Relaxed structures from a DFT study of interstitial Cr in ScAl7N8 (Cm)

They can include metastable forms and reference structures, such as a clean host or a free molecule. Learned potentials proposed many of the starting structures, and made any amorphous part.

A periodic cell (Al28CrN32Sc4, charge -3, atomic moments summing to 1.3 μB), relaxed in r2SCAN:
65
Lattice="-5.0116 6.3218 5.4805 5.0116 6.3218 -5.4805 -5.0257 6.3218 -5.484" pbc="T T T"
Al -0.025 11.05 -8.094
N -0.643 9.47 -7.379
Al -2.492 9.471 -7.306
Al -2.45 12.641 -7.286
N -0.574 12.641 -7.251
Sc 0.09 9.092 -5.477
N -3.098 9.497 -5.493
N 2.178 9.483 -5.471
N -2.89 12.641 -5.452
N -3.097 15.786 -5.492
N -2.904 6.32 -5.448
Al -5.013 9.449 -5.444
Al -5.01 15.834 -5.444
Sc -4.968 12.642 -5.344
Al -0.615 6.321 -4.748
Al 2.541 7.852 -4.594
Al -2.356 11.011 -4.607
N -0.485 11.054 -4.586
Al -2.356 14.27 -4.606
N -5.583 10.916 -4.52
N -5.583 14.367 -4.52
N -5.49 7.993 -4.405
Al -2.752 7.958 -4.423
N -5.49 17.289 -4.404
N -0.98 8.005 -4.087
Al -4.943 10.982 -2.776
N -2.977 11.014 -2.802
Al 0.124 11.025 -2.829
Al -4.945 14.303 -2.774
N -2.977 14.267 -2.802
N 1.965 4.752 -2.704
N 1.966 7.888 -2.701
N -3.178 4.739 -2.561
Al 0.05 4.728 -2.605
Al -5.038 7.911 -2.614
N -3.178 7.9 -2.56
Al 0.051 7.911 -2.604
N -5.582 12.641 -2.241
Al -2.203 12.64 -2.081
N -0.383 12.642 -2.148
N -5.652 9.493 -1.898
Al -7.421 12.641 -1.853
N -0.481 3.096 -1.773
Al -2.394 3.161 -1.811
Al -2.501 6.32 -1.758
N -0.579 6.319 -1.802
Al -7.502 9.49 -1.825
Al -2.392 9.478 -1.811
N -0.48 9.544 -1.771
Cr -4.196 12.649 -0.868
N -2.275 12.639 -0.198
Sc -0.154 12.641 -0.051
Al -4.948 6.319 0.046
N -2.836 9.479 0.01
Sc -4.923 9.866 0.005
N -2.994 6.32 0.08
Al -2.427 4.705 0.949
N -5.497 7.907 0.894
Al -2.427 7.934 0.949
Al -2.464 11.106 0.888
Al -7.763 11.004 1.057
N -5.99 10.958 1.39
N -3.019 4.718 2.748
Al -4.888 7.936 2.652
N -3.019 7.921 2.748

A periodic cell (Al28CrN32Sc4, charge -3, atomic moments summing to 3.2 μB), relaxed in r2SCAN:
65
Lattice="-5.0116 6.3218 5.4805 5.0116 6.3218 -5.4805 -5.0257 6.3218 -5.484" pbc="T T T"
Al -0.011 11.021 -8.084
N -0.648 9.453 -7.357
Al -2.509 9.469 -7.313
Al -2.436 12.641 -7.33
N -0.555 12.641 -7.283
Sc 0.145 9.153 -5.481
N -3.133 9.548 -5.531
N 2.286 9.528 -5.457
N -2.856 12.642 -5.495
N -3.134 15.734 -5.532
N -2.965 6.319 -5.415
Al -5.034 9.562 -5.438
Sc -4.927 12.641 -5.423
Al -5.036 15.721 -5.437
Al -1.03 6.319 -5.055
Al 2.647 7.923 -4.562
Al -2.332 11.016 -4.648
N -0.455 11.062 -4.616
Al -2.332 14.267 -4.648
Al -2.866 8.04 -4.419
N -5.394 8.055 -4.416
N -5.537 11.031 -4.389
N -5.537 14.252 -4.389
N -5.395 17.229 -4.416
N -1.035 7.988 -4.253
N -2.89 10.956 -2.863
N -2.89 14.327 -2.864
Al 0.03 4.77 -2.752
Al 0.03 7.868 -2.751
Al 0.067 11.017 -2.827
N 1.974 4.747 -2.745
N 1.974 7.892 -2.745
Al -5.022 7.94 -2.604
Al -4.868 11.086 -2.593
Al -4.867 14.197 -2.593
N -3.168 4.734 -2.547
N -3.167 7.907 -2.548
Al -2.318 12.642 -2.068
N -0.446 12.642 -2.116
N -0.584 6.319 -1.885
N -5.659 9.507 -1.877
Al -7.6 12.641 -1.856
Al -2.362 3.176 -1.821
N -0.465 3.167 -1.807
Al -2.491 6.32 -1.778
Al -7.52 9.492 -1.833
Al -2.361 9.464 -1.82
N -0.464 9.472 -1.808
N -5.756 12.641 -1.782
Cr -4.107 12.643 -0.62
N -2.244 12.643 -0.05
Al -4.917 6.32 0.023
N -2.723 9.433 0.024
Sc -4.865 9.809 -0.001
Sc -0.162 12.641 -0.039
N -2.967 6.32 0.067
N -5.467 7.899 0.864
Al -2.366 11.04 0.918
Al -2.388 4.75 0.983
Al -2.388 7.889 0.983
Al -7.88 10.92 1.062
N -6.049 10.971 1.228
N -3.071 4.722 2.744
Al -4.945 7.944 2.654
N -3.071 7.917 2.744

A periodic cell (Al28CrN32Sc4, charge -1, atomic moments summing to 2.4 μB), relaxed in r2SCAN:
65
Lattice="-5.0116 6.3218 5.4805 5.0116 6.3218 -5.4805 -5.0257 6.3218 -5.484" pbc="T T T"
Al 0.003 11.053 -8.299
N -0.525 9.44 -7.553
Al 2.308 9.441 -7.514
Al -2.45 9.436 -7.34
Al -2.44 12.59 -7.307
N -0.536 12.596 -7.316
Al -2.519 15.757 -7.286
N 2.095 9.44 -5.572
Sc -0.174 9.44 -5.506
N -2.32 9.454 -5.469
N -2.861 12.619 -5.495
Al -5.002 15.773 -5.457
Sc -4.895 6.521 -5.438
Sc -4.947 12.413 -5.45
N -3.051 15.749 -5.447
Cr -4.045 9.389 -4.665
N -5.585 14.207 -4.579
Al -2.45 14.169 -4.564
N -5.58 17.339 -4.579
Al -2.338 7.73 -4.549
Al 2.353 7.82 -4.482
Al -2.301 11.128 -4.518
N -0.444 7.695 -4.441
N -5.841 8.009 -4.395
N -5.812 10.882 -4.423
N -0.419 11.183 -4.43
N -3.137 4.762 -2.8
N -3.134 14.117 -2.795
Al -5.004 14.153 -2.817
Al 0.007 4.692 -2.749
N 1.944 4.699 -2.737
Al 0.023 7.817 -2.659
Al -5.028 7.883 -2.715
N -3.061 7.867 -2.704
Al -5.017 10.986 -2.726
N -3.056 11.015 -2.71
N 1.901 7.841 -2.648
Al 0.038 11.071 -2.646
N -0.832 3.123 -2.107
N -0.629 6.235 -1.892
N -5.65 9.44 -1.876
N -5.536 12.6 -1.855
N -0.62 12.649 -1.878
Al -2.51 6.27 -1.831
Al -2.424 9.439 -1.824
N -0.525 9.443 -1.821
Al -7.438 12.597 -1.843
Al -2.501 12.612 -1.82
Al -0.916 3.111 -0.236
Al -4.971 6.311 0.007
N -3.06 6.3 -0.002
Sc -4.971 9.435 0.028
N -2.905 9.445 0.004
N -7.829 12.532 -0.04
Al -4.985 12.564 -0.002
N -3.073 12.58 -0.001
Al -2.432 7.861 0.914
Al -7.455 11.006 0.913
Al -2.428 11.029 0.915
Al -2.644 4.733 0.991
N -5.588 7.766 0.97
N -5.581 11.103 0.967
Al -5.004 7.867 2.741
N -3.063 7.854 2.739
N -3.097 4.704 2.819

A periodic cell (Al56CrN64Sc8, charge +4, atomic moments summing to 1.7 μB), relaxed in r2SCAN:
129
Lattice="-10.0372 -6.3218 -0.0035 10.0372 -6.3218 0.0035 0.0141 -6.3218 10.9645" pbc="T T T"
Al 0.081 -9.494 0.012
N 2.094 -9.49 0.019
N -7.93 -6.333 0.004
Sc -0.039 -6.305 0
N 2.028 -6.305 0.002
Sc 0.013 -0.041 0.013
N -2.975 -3.191 0.136
Al 2.599 -11.097 0.939
Al -2.428 -11.011 0.945
Al -2.441 -7.952 0.94
Al 7.363 -7.729 0.891
Al -3.375 -4.908 0.875
Al 2.571 -4.754 0.944
N -0.53 -11 0.97
N -0.542 -7.995 0.975
Al -7.453 -7.909 0.954
N -5.606 -7.86 1.003
Al 2.542 -7.852 0.955
N 4.451 -7.75 0.996
N -5.378 -4.873 0.959
N 4.43 -4.817 1.001
N -0.427 -4.523 1.047
N -0.697 -1.795 1.005
Cr -1.589 -3.393 1.697
Al -4.964 -11.073 2.748
N -3.052 -11.083 2.744
N 2.013 -11.055 2.742
Al 0.079 -11.039 2.739
N -8.101 -7.931 2.749
Al -4.954 -7.9 2.749
N -3.048 -7.881 2.746
Al 0.063 -7.949 2.747
N 6.977 -7.922 2.74
N -3.046 -4.702 2.725
Al 0.076 -14.184 2.782
Al 4.967 -11.077 2.838
N 1.97 -7.913 2.763
Al 5.023 -7.864 2.758
N 1.992 -4.729 2.775
Al 0.165 -4.843 2.868
N -0.745 -3.195 3.431
N -0.597 -9.499 3.535
N -5.631 -6.341 3.542
Al -2.486 -9.488 3.645
N 4.427 -6.313 3.557
Al 2.523 -12.655 3.661
Al -2.418 -12.616 3.675
N -0.502 -12.642 3.654
Al -7.408 -9.479 3.675
N -5.512 -9.479 3.664
Al 2.582 -9.474 3.676
N 4.533 -9.468 3.685
Al -2.409 -6.352 3.671
N -0.504 -6.354 3.677
Al 2.555 -6.341 3.671
Al 7.308 -9.45 3.829
N -2.934 -12.654 5.481
N 1.99 -12.652 5.492
Sc -5.009 -12.642 5.496
Al 0.05 -12.648 5.525
N -8.002 -9.484 5.463
Al -4.959 -9.486 5.511
N -3.008 -9.485 5.498
Sc -0.004 -9.487 5.488
N 2.074 -9.49 5.481
Sc -5.017 -6.336 5.493
N -2.94 -6.314 5.474
Al 0.055 -6.332 5.542
N 1.993 -6.323 5.497
Sc -0.026 -3.163 5.451
Al 4.999 -9.485 5.579
N 6.966 -9.483 5.599
Al 2.552 -14.244 6.424
Al -2.458 -11.078 6.431
Al 2.547 -11.062 6.43
Al -7.482 -11.047 6.415
Al -2.462 -7.894 6.432
Al 2.545 -7.916 6.428
Al -2.454 -14.195 6.462
N -0.57 -14.156 6.461
N -0.578 -11.169 6.471
Al 7.579 -11.095 6.461
N -5.599 -10.965 6.455
N 4.427 -10.993 6.481
N -5.598 -8.004 6.46
N 4.421 -7.987 6.477
N -0.585 -7.807 6.477
N -0.571 -4.817 6.464
N -3.069 -14.248 8.24
Al 0.045 -14.217 8.231
N 1.942 -14.207 8.232
Al -9.991 -11.075 8.23
N -8.094 -11.083 8.224
Al -4.99 -11.053 8.207
Al 0.043 -11.103 8.215
N 1.939 -11.077 8.24
Al 5.062 -11.055 8.23
N 6.972 -11.053 8.246
Al -4.987 -7.91 8.21
Al 0.036 -7.878 8.215
N 1.931 -7.903 8.238
Al 5.063 -7.937 8.213
N -3.079 -11.054 8.261
N -3.071 -7.923 8.269
N -0.622 -12.653 9.044
N -5.642 -9.482 8.984
N 4.423 -9.49 9.026
Al -2.411 -15.809 9.139
Al 2.507 -15.806 9.079
Al -7.472 -12.652 9.098
N -5.567 -12.662 9.09
Al -2.508 -12.667 9.099
Al 2.573 -12.643 9.128
N 4.489 -12.647 9.142
Al 7.545 -12.627 9.105
Al -2.433 -9.498 9.134
N -0.53 -9.491 9.13
Al 2.559 -9.488 9.078
N -0.6 -6.322 9.063
N -0.488 -15.808 9.152
Al 0.202 -9.446 10.827
Sc 4.868 -15.714 10.906
Al -5.086 -12.8 10.881
N -3.099 -12.76 10.922
N 6.979 -12.551 10.94
N -2.909 -15.81 10.962
Al 5.02 -12.583 10.963
N 2.047 -9.472 10.959
Sc 5.059 -9.506 10.953

A periodic cell (Al56CrN64Sc8, charge +2, atomic moments summing to 1.7 μB), relaxed in r2SCAN:
129
Lattice="-10.0372 -6.3218 -0.0035 10.0372 -6.3218 0.0035 0.0141 -6.3218 10.9645" pbc="T T T"
Al 0.038 -9.485 0.018
N 1.996 -9.485 0.017
N -7.974 -6.328 0
Sc -0.002 -6.314 0
N 2.063 -6.319 0.003
N 1.954 -3.163 0.019
Sc -0.002 -0.013 0
N -2.931 -3.164 0.071
Al 7.402 -7.686 0.845
Al -2.636 -4.963 0.838
Al 2.55 -11.08 0.943
Al -2.464 -11.008 0.943
Al -2.464 -7.962 0.942
Al -7.495 -7.898 0.945
Al 2.55 -7.889 0.943
Al 2.543 -4.75 0.948
N -0.579 -10.979 0.982
N -0.579 -7.991 0.982
N -5.63 -7.832 0.994
N 4.453 -7.798 0.978
N -5.584 -4.85 0.974
N 4.408 -4.816 0.998
N -0.662 -4.644 1.009
N -0.661 -1.683 1.011
Cr -1.737 -3.162 1.844
Al -4.992 -11.077 2.745
N -3.081 -11.079 2.748
Al 0.04 -11.031 2.746
Al -4.992 -7.893 2.745
N -3.081 -7.891 2.748
Al 0.04 -7.937 2.745
Al 5.027 -7.879 2.745
N 6.979 -7.904 2.731
Al -5.009 -4.768 2.741
N -3.056 -4.742 2.725
Al 0.07 -14.166 2.791
N 1.951 -11.049 2.755
N -8.101 -7.914 2.759
N 1.951 -7.921 2.755
Al 0.068 -4.802 2.789
N 1.935 -4.733 2.761
N -0.631 -9.484 3.544
N -5.636 -6.324 3.54
N 4.401 -6.323 3.545
N -0.69 -3.162 3.516
Al -2.515 -9.484 3.647
Al -2.433 -12.621 3.667
N -0.523 -12.623 3.675
Al 2.518 -12.636 3.652
Al -7.451 -9.485 3.664
N -5.543 -9.484 3.661
Al 2.581 -9.485 3.663
N 4.529 -9.485 3.67
Al -2.433 -6.348 3.666
N -0.523 -6.346 3.675
Al 2.517 -6.333 3.651
Al 7.327 -9.483 3.851
N -2.958 -12.651 5.479
Al 0.032 -12.642 5.528
N 1.979 -12.649 5.498
Sc 5.002 -12.647 5.49
N -7.986 -9.485 5.474
Al -4.989 -9.484 5.511
N -3.036 -9.484 5.499
Sc -0.012 -9.484 5.484
N 2.066 -9.485 5.48
Sc 10.026 -9.485 5.473
N -2.958 -6.318 5.479
Al 0.032 -6.327 5.527
N 1.979 -6.32 5.498
Sc 5.002 -6.322 5.49
Al 4.976 -9.485 5.563
N 6.934 -9.484 5.61
Al 2.546 -14.242 6.429
Al -2.476 -11.076 6.43
Al 2.531 -11.057 6.435
Al -7.491 -11.048 6.426
Al -2.476 -7.893 6.43
Al 2.531 -7.912 6.435
Al -2.476 -14.197 6.456
N -0.592 -14.143 6.468
N -0.594 -11.159 6.476
Al 7.562 -11.094 6.459
N -5.608 -10.968 6.468
N 4.406 -10.985 6.484
N -5.607 -8 6.468
N 4.406 -7.983 6.483
N -0.594 -7.809 6.477
N -0.592 -4.825 6.467
N -3.096 -14.249 8.235
Al 0.029 -14.216 8.233
N 1.931 -14.214 8.237
Al -10.009 -11.075 8.229
N -8.106 -11.077 8.234
Al 0.02 -11.091 8.23
N 1.919 -11.078 8.243
Al -5.002 -11.05 8.226
Al 5.033 -11.044 8.233
N 6.942 -11.043 8.239
Al -5.001 -7.919 8.226
Al 0.019 -7.878 8.23
N 1.918 -7.892 8.243
Al 5.033 -7.925 8.233
N -3.088 -11.052 8.253
N -3.088 -7.917 8.254
N -0.637 -12.653 9.041
N -5.644 -9.485 9.027
N 4.379 -9.484 9.034
N -0.637 -6.316 9.041
Al -2.438 -15.807 9.135
N -0.523 -15.806 9.146
Al 2.506 -15.807 9.117
Al -2.521 -12.673 9.087
Al -7.473 -12.646 9.123
N -5.565 -12.649 9.127
Al 2.564 -12.645 9.127
N 4.473 -12.642 9.131
Al 7.517 -12.619 9.091
Al -2.437 -9.485 9.135
N -0.535 -9.485 9.142
Al 2.501 -9.485 9.115
N -3.102 -12.77 10.912
N 6.936 -12.525 10.917
Al 0.062 -9.485 10.933
N -2.942 -15.807 10.956
Sc 5.001 -15.806 10.955
Al -5.056 -12.69 10.96
Al 4.982 -12.602 10.964
Sc 5.026 -9.485 10.958

A periodic cell (Al56CrN64Sc8), relaxed in r2SCAN:
129
Lattice="-10.0372 -6.3218 -0.0035 10.0372 -6.3218 0.0035 0.0141 -6.3218 10.9645" pbc="T T T"
N -2.952 -9.481 0.002
Al 0.024 -9.487 0.034
N 1.974 -9.485 0.014
Al -4.982 -6.317 0.022
N -3.025 -6.317 0.017
Sc -0.022 -6.322 0.015
Al 5.032 -6.32 0.027
N 6.983 -6.32 0.019
Al 0.034 -3.146 0.021
N 1.987 -3.147 0.012
Al -2.471 -11.064 0.923
Al 2.538 -11.077 0.941
Al -7.473 -7.883 0.944
Al 2.531 -7.886 0.942
Al 7.562 -7.909 0.945
Al -2.468 -4.7 0.915
Al 2.534 -4.748 0.936
N -0.591 -10.982 0.986
N -0.573 -8.006 1.004
Al -2.447 -7.916 0.95
N -5.585 -7.803 0.992
N 4.416 -7.804 0.987
N -5.62 -4.832 0.969
N 4.412 -4.83 0.972
N -0.59 -4.623 0.972
N -0.591 -1.663 0.982
N -3.14 -11.156 2.708
Al 5.005 -11.051 2.73
Al -10.003 -7.909 2.736
Al 5.037 -7.876 2.743
Al 5 -4.783 2.729
N -3.138 -4.658 2.697
Al 0.027 -4.685 2.729
Al 0.022 -11.052 2.753
N 1.938 -11.046 2.757
N -8.091 -7.91 2.751
Al -4.973 -7.872 2.751
N -3.048 -7.875 2.777
Al 0.041 -7.932 2.784
N 1.937 -7.918 2.757
N 6.944 -7.877 2.751
N 1.94 -4.713 2.752
N -0.706 -9.552 3.527
N -5.635 -6.307 3.539
N 4.367 -6.327 3.548
N -0.635 -3.133 3.536
Al 2.512 -12.638 3.642
Al -2.6 -9.63 3.57
Al -7.451 -9.476 3.649
Al 7.523 -9.443 3.638
Al 2.489 -6.32 3.64
N -0.577 -6.215 3.601
Al -2.512 -6.147 3.559
Al -2.436 -12.665 3.654
N -0.522 -12.653 3.661
N -5.522 -9.482 3.653
Al 2.589 -9.476 3.658
N 4.497 -9.468 3.658
Cr -1.531 -7.896 4.581
N -2.943 -12.643 5.476
Al 0.037 -12.648 5.513
N 1.997 -12.645 5.496
N -7.957 -9.478 5.472
Al -4.983 -9.476 5.509
N -3.018 -9.473 5.496
Sc 0.085 -9.485 5.476
N 2.154 -9.485 5.486
Al 5.051 -9.479 5.511
N 7.013 -9.486 5.495
Al 0.061 -6.361 5.5
Sc -4.999 -6.324 5.472
N -2.917 -6.346 5.457
N 1.999 -6.324 5.501
Sc 5.023 -6.316 5.476
Sc 0.003 -3.18 5.469
Al -2.457 -14.211 6.425
Al 2.559 -14.236 6.427
Al -2.434 -11.078 6.426
Al 2.58 -11.057 6.43
Al 7.595 -11.084 6.425
Al -7.479 -11.045 6.422
Al 2.58 -7.917 6.429
N -0.572 -14.148 6.466
N -0.571 -11.174 6.478
N -5.591 -10.964 6.466
N 4.464 -10.978 6.472
N -5.586 -7.99 6.476
N 4.463 -7.984 6.477
N -0.657 -7.828 6.529
N -0.565 -4.855 6.465
Al -2.548 -7.902 6.599
Al -4.968 -14.24 8.231
N -3.063 -14.24 8.239
Al 0.034 -14.211 8.23
N 1.944 -14.21 8.236
N -8.095 -11.085 8.231
Al 0.037 -11.085 8.229
N 1.948 -11.073 8.235
N 6.968 -11.053 8.239
Al -4.981 -11.044 8.227
N -3.072 -11.046 8.237
Al 5.059 -11.043 8.233
Al 0.029 -7.892 8.23
N 1.944 -7.888 8.234
Al 0.034 -4.771 8.226
Al 5.002 -14.239 8.262
N -3.137 -7.916 8.335
N -0.615 -12.649 9.035
N -5.662 -9.494 9.029
N 4.401 -9.478 9.026
N -0.63 -6.327 9.034
Al -2.427 -15.806 9.139
N -0.513 -15.812 9.145
Al 2.495 -15.811 9.122
Al -7.447 -12.646 9.134
N -5.528 -12.644 9.14
Al -2.497 -12.644 9.119
Al 2.571 -12.637 9.14
Al 2.516 -9.479 9.119
N 4.484 -12.631 9.151
Al 7.528 -12.632 9.151
Al -2.432 -9.494 9.16
N -0.519 -9.487 9.15
Sc 5.01 -15.797 10.961
N -7.951 -12.647 10.958
N 2.062 -12.64 10.963
N -2.956 -9.469 10.961
Sc 5.025 -9.478 10.96
Sc 0.017 -6.322 10.958

A periodic cell (Al56CrN64Sc8, charge -2, atomic moments summing to 1.9 μB), relaxed in r2SCAN:
129
Lattice="-10.0372 -6.3218 -0.0035 10.0372 -6.3218 0.0035 0.0141 -6.3218 10.9645" pbc="T T T"
Al -0.028 -9.492 0.012
N 1.894 -9.51 0.001
Sc 5.079 -9.205 0.009
N -7.99 -6.321 0.007
Al -5.004 -6.321 0.04
N -3.027 -6.323 0.005
Sc 9.891 -6.322 0.005
Sc 5.077 -3.437 0.01
Al -0.03 -3.151 0.013
N 1.893 -3.134 0
N 2.168 -6.321 0.055
Al 4.229 -6.32 0.539
Al -2.462 -11.065 0.86
Al 2.573 -11.076 0.922
Al -7.465 -7.889 0.918
N -5.572 -7.871 0.948
Al -2.469 -7.898 0.925
Al 7.571 -7.9 0.863
N -5.572 -4.772 0.947
Al -2.469 -4.747 0.925
N -0.556 -10.917 1.032
N -0.551 -7.957 0.995
N -0.55 -4.688 0.995
N -0.558 -1.726 1.032
Al 2.302 -8.025 1.078
Al 2.301 -4.618 1.078
N 4.076 -7.979 1.319
N 4.076 -4.662 1.319
N -3.116 -11.087 2.717
Al 0.052 -11.037 2.744
Al -9.986 -7.93 2.74
Al -5.002 -7.897 2.713
N -3.08 -7.893 2.742
N 6.921 -7.88 2.722
N -3.08 -4.751 2.741
Al -5.002 -4.747 2.713
N 1.962 -11.041 2.77
N -8.075 -7.926 2.765
Al -0.066 -7.916 2.8
Al -0.066 -4.729 2.8
Al -5.021 -11.057 2.851
N 1.799 -7.925 2.897
Al 5.016 -7.909 2.854
N 1.8 -4.72 2.897
N -5.624 -6.322 3.536
Al -2.44 -12.644 3.613
Al 2.533 -12.644 3.636
Al -2.539 -9.506 3.612
N -0.671 -9.505 3.555
Al 7.498 -9.461 3.617
N 4.365 -6.322 3.631
N -0.671 -3.14 3.555
N -0.51 -12.644 3.655
Al -7.449 -9.479 3.687
N -5.535 -9.452 3.729
Al 2.588 -9.487 3.691
N 4.502 -9.514 3.732
Al -2.492 -6.322 3.655
N -0.595 -6.322 3.696
Al 2.467 -6.323 3.692
Sc 0.01 -15.787 5.46
Sc -5 -12.644 5.529
N -2.932 -12.644 5.453
Al 0.045 -12.644 5.5
N 2.011 -12.644 5.507
Sc 4.995 -12.644 5.503
N -7.962 -9.474 5.506
Al -4.968 -9.486 5.53
N -3.026 -9.498 5.476
Sc 0.01 -9.501 5.46
N 2.076 -9.492 5.51
Al 5.069 -9.48 5.534
N 7.011 -9.468 5.481
N -2.966 -6.322 5.475
Al 0.041 -6.322 5.516
N 1.987 -6.322 5.544
Al -2.46 -14.205 6.413
Al 2.578 -14.243 6.449
Al -2.46 -11.082 6.413
Al 7.587 -11.059 6.379
Al -7.452 -11.039 6.435
Al -2.451 -7.906 6.376
Al 2.585 -7.927 6.439
N -0.566 -7.829 6.435
N -0.566 -4.815 6.435
N -0.58 -14.123 6.462
N -0.579 -11.165 6.462
N -5.576 -10.968 6.492
Al 2.578 -11.045 6.45
N 4.455 -10.944 6.468
N -5.583 -8.022 6.462
N 4.461 -7.997 6.495
N -3.07 -14.233 8.22
Al 0.023 -14.21 8.219
N 1.912 -14.22 8.243
N -3.07 -11.054 8.219
Al 0.023 -11.077 8.22
N 1.912 -11.068 8.243
Al -9.906 -11.039 8.172
N -8.03 -11.049 8.23
Al 5.074 -11.022 8.233
N 7.033 -11.049 8.183
Al -4.964 -7.947 8.227
N -3.004 -7.917 8.18
Al 0.131 -7.927 8.176
N 2.007 -7.917 8.233
Al -4.989 -14.245 8.271
Al -4.989 -11.043 8.271
N 4.381 -12.646 8.852
Al 7.866 -12.642 8.897
N -0.36 -6.322 8.888
N -0.619 -12.644 9.026
N -5.639 -9.487 9.048
Al -2.42 -15.807 9.122
N -0.508 -15.81 9.109
Al 2.529 -15.793 9.15
N -5.536 -12.644 9.149
Al -2.512 -12.644 9.122
Al 2.567 -12.644 9.082
Al -2.42 -9.481 9.121
N -0.508 -9.478 9.109
Al 2.528 -9.495 9.15
N 4.398 -9.48 9.052
Al -7.469 -12.644 9.161
Cr 5.925 -12.652 10.094
N 7.718 -12.642 10.819
N -2.848 -15.752 10.941
Sc 0.053 -12.644 10.941
N -2.846 -9.538 10.939

A periodic cell (Al56CrN64Sc8, charge -1, atomic moments summing to 2.4 μB), relaxed in r2SCAN:
129
Lattice="-10.0372 -6.3218 -0.0035 10.0372 -6.3218 0.0035 0.0141 -6.3218 10.9645" pbc="T T T"
Al 0.006 -9.487 0.014
Sc 5.048 -9.318 0.011
N -7.98 -6.324 0.004
Al -4.985 -6.333 0.03
N -3.025 -6.317 0.012
Sc 9.925 -6.325 0.008
Al 0.008 -3.154 0.014
N 2.206 -6.312 0.065
Al 4.174 -6.281 0.538
Al -2.402 -11.059 0.902
Al 2.57 -11.089 0.928
Al -7.453 -7.884 0.922
N -5.562 -7.87 0.944
Al -2.454 -7.902 0.929
Al 7.656 -7.918 0.932
N -5.57 -4.786 0.948
Al -2.461 -4.736 0.93
N -0.515 -10.923 1.029
N -0.54 -7.959 0.99
N -0.553 -4.675 0.99
N -0.509 -1.725 1.038
Al 2.357 -8.034 1.067
Al 2.331 -4.588 1.082
N 4.162 -7.968 1.258
N 4.119 -4.632 1.303
N -3.095 -11.085 2.72
Al -4.986 -7.9 2.714
N -3.067 -7.894 2.742
N 6.944 -7.878 2.731
Al -4.986 -4.748 2.723
N -3.069 -4.748 2.745
Al -5 -11.05 2.848
Al 0.071 -11.037 2.757
N 1.98 -11.042 2.772
Al -9.959 -7.929 2.76
N -8.054 -7.925 2.767
Al -0.036 -7.917 2.793
Al 5.04 -7.906 2.842
Al -0.051 -4.724 2.798
N 1.841 -7.926 2.869
N 1.821 -4.714 2.882
N -5.61 -6.322 3.529
Al -2.426 -12.64 3.63
Al 2.547 -12.644 3.642
Al -2.518 -9.499 3.619
N -0.648 -9.501 3.555
Al 7.514 -9.465 3.631
N 4.377 -6.322 3.606
N -0.655 -3.139 3.559
N -0.499 -12.642 3.66
Al -7.437 -9.477 3.693
N -5.522 -9.456 3.723
Al 2.599 -9.488 3.696
N 4.515 -9.504 3.719
Al -2.475 -6.325 3.656
N -0.573 -6.324 3.687
Al 2.479 -6.319 3.684
Sc 0.013 -15.789 5.47
Sc -4.995 -12.643 5.515
N -2.926 -12.642 5.462
Al 0.058 -12.642 5.509
N 2.022 -12.641 5.508
Sc 5.005 -12.642 5.498
N -7.958 -9.478 5.505
Al -4.951 -9.491 5.518
N -3.008 -9.499 5.481
Sc 0.014 -9.497 5.469
N 2.081 -9.487 5.507
Al 5.083 -9.475 5.528
N 7.027 -9.466 5.489
N -2.957 -6.322 5.476
Al 0.051 -6.322 5.512
N 1.999 -6.322 5.534
Al -2.449 -14.202 6.423
Al 2.581 -14.243 6.442
Al -2.448 -11.082 6.423
Al 7.598 -11.064 6.387
Al -7.445 -11.042 6.431
Al 2.587 -11.041 6.447
N -5.58 -8.031 6.436
Al -2.439 -7.902 6.382
Al 2.593 -7.923 6.436
N -0.557 -7.823 6.444
N -0.555 -4.821 6.443
N -0.569 -14.121 6.47
N -0.568 -11.163 6.47
N -5.566 -10.969 6.485
N 4.464 -10.937 6.458
N 4.47 -7.992 6.487
N -3.057 -14.233 8.234
Al 0.033 -14.208 8.227
N 1.923 -14.223 8.241
N -8.027 -11.054 8.229
N -3.058 -11.052 8.235
Al 0.033 -11.077 8.227
N 1.923 -11.065 8.244
Al -9.905 -11.041 8.179
Al 5.082 -11.017 8.223
N 7.042 -11.049 8.196
Al -4.962 -7.961 8.181
N -3.007 -7.917 8.192
Al 0.129 -7.923 8.184
N 2.005 -7.912 8.231
Al -4.976 -14.239 8.259
Al -4.976 -11.052 8.258
N 4.392 -12.663 8.806
Al 7.85 -12.642 8.927
N -0.376 -6.321 8.914
N -0.604 -12.643 9.044
N -5.624 -9.489 9.038
N 4.405 -9.469 9.037
Al -2.406 -15.809 9.128
N -0.495 -15.809 9.122
Al 2.537 -15.796 9.135
N -5.527 -12.643 9.147
Al -2.496 -12.643 9.132
Al 2.582 -12.645 9.068
Al -2.416 -9.476 9.129
N -0.506 -9.476 9.127
Al 2.539 -9.489 9.137
Al -7.456 -12.645 9.154
Cr 5.882 -12.661 10.088
N 7.666 -12.663 10.885
N -2.85 -15.781 10.957
N 1.946 -15.833 10.963
Sc 0.082 -12.639 10.956
Sc 5.095 -9.713 10.953
N -2.883 -9.488 10.961
N 1.934 -9.449 10.959
